Relaxed surfaces of BaTe3Ac3Sb (P4/mmm)

Miller indices refer to the conventional cell with roughly a = 4.8 Å, c = 13.5 Å. A slab's termination, or an adsorbate's site, needn't be the most stable one. Unless it was free, the lattice is the bulk crystal's, which may come from another functional.

A (001) slab with BaTe beyond the crystal's formula (Ac3Ba2SbTe4), relaxed in r2SCAN+rVV10:
10
Lattice="4.7807 0 0 0 4.7807 0 0 0 29.3384" pbc="T T F"
Ba 0 0 7.913
Te 2.39 2.39 7.921
Te 0 0 11.282
Ac 2.39 2.39 11.387
Ac 0 0 14.669
Sb 2.39 2.39 14.669
Ac 2.39 2.39 17.951
Te 0 0 18.057
Ba 0 0 21.425
Te 2.39 2.39 21.417

A (001) slab with Ac2BaTe3 beyond the crystal's formula (Ac5Ba2SbTe6), relaxed in r2SCAN+rVV10:
14
Lattice="4.7807 0 0 0 4.7807 0 0 0 36.2801" pbc="T T F"
Te 0 0 7.787
Ac 2.39 2.39 8.209
Ba 0 0 11.325
Te 2.39 2.39 11.443
Te 0 0 14.775
Ac 2.39 2.39 14.824
Ac 0 0 18.14
Sb 2.39 2.39 18.14
Te 0 0 21.505
Ac 2.39 2.39 21.457
Te 2.39 2.39 24.837
Ba 0 0 24.955
Ac 2.39 2.39 28.071
Te 0 0 28.493

A (001) slab with Ac3SbTe2 beyond the crystal's formula (Ac6BaSb2Te5), relaxed in r2SCAN+rVV10:
14
Lattice="4.7807 0 0 0 4.7807 0 0 0 36.0655" pbc="T T F"
Te 0 0 7.74
Ac 2.39 2.39 8.14
Ac 0 0 11.226
Sb 2.39 2.39 11.313
Te 0 0 14.617
Ac 2.39 2.39 14.569
Ba 0 0 18.033
Te 2.39 2.39 18.033
Te 0 0 21.448
Ac 2.39 2.39 21.496
Ac 0 0 24.839
Sb 2.39 2.39 24.752
Ac 2.39 2.39 27.926
Te 0 0 28.326
